Relaxed structures from a DFT study of gaseous HfCp2F; name: bis(cyclopentadienyl)fluorohafnium

They can include metastable forms and fragments. An ion may have rearranged or come apart. Learned potentials proposed many of the starting structures.

The neutral form of HfCp2F (10 C, 1 F, 10 H and 1 Hf atoms, doublet), relaxed in ωB97X-D3(BJ):
22
pbc="F F F"
Hf -0.525 0.196 -0.37
C 0.176 2.567 -0.498
C 1.026 1.871 -1.388
C 1.837 0.988 -0.624
C 1.492 1.152 0.741
C 0.442 2.111 0.827
H -0.591 3.287 -0.784
H 1.045 1.978 -2.473
H 2.6 0.317 -1.019
H 1.94 0.624 1.582
H -0.014 2.487 1.742
C -1.544 -2.059 -0.496
C -1.836 -1.583 0.802
C -0.61 -1.451 1.51
C 0.436 -1.864 0.648
C -0.131 -2.217 -0.61
H -2.271 -2.22 -1.292
H -2.826 -1.335 1.186
H -0.501 -1.112 2.541
H 1.496 -1.892 0.897
H 0.406 -2.614 -1.471
F -2.049 0.767 -1.449

The cation of HfCp2F (10 C, 1 F, 10 H and 1 Hf atoms, charge +1, singlet), relaxed in ωB97X-D3(BJ):
22
pbc="F F F"
Hf -0.499 0.185 -0.378
C 0.159 2.554 -0.487
C 0.999 1.849 -1.378
C 1.814 0.959 -0.612
C 1.485 1.137 0.757
C 0.439 2.096 0.835
H -0.598 3.288 -0.767
H 1.017 1.966 -2.464
H 2.593 0.303 -1.005
H 1.944 0.624 1.601
H -0.029 2.461 1.752
C -1.55 -2.039 -0.506
C -1.828 -1.521 0.78
C -0.592 -1.4 1.488
C 0.444 -1.866 0.637
C -0.14 -2.23 -0.606
H -2.282 -2.223 -1.293
H -2.817 -1.256 1.16
H -0.474 -1.065 2.52
H 1.503 -1.928 0.886
H 0.391 -2.636 -1.47
F -1.979 0.74 -1.453

The anion of HfCp2F (10 C, 1 F, 10 H and 1 Hf atoms, charge -1, singlet), relaxed in ωB97X-D3(BJ):
22
pbc="F F F"
Hf -0.469 0.177 -0.34
C 0.26 2.602 -0.285
C 0.865 2.041 -1.417
C 1.729 0.974 -1.013
C 1.677 0.941 0.428
C 0.715 1.915 0.885
H -0.526 3.36 -0.303
H 0.62 2.294 -2.451
H 2.427 0.439 -1.654
H 2.289 0.309 1.068
H 0.519 2.206 1.915
C -1.377 -2.18 -0.521
C -1.982 -1.618 0.611
C -0.972 -1.26 1.559
C 0.282 -1.682 0.986
C 0.042 -2.202 -0.338
H -1.896 -2.445 -1.444
H -3.044 -1.379 0.703
H -1.143 -0.921 2.58
H 1.249 -1.647 1.485
H 0.763 -2.693 -0.988
F -2.028 0.767 -1.468
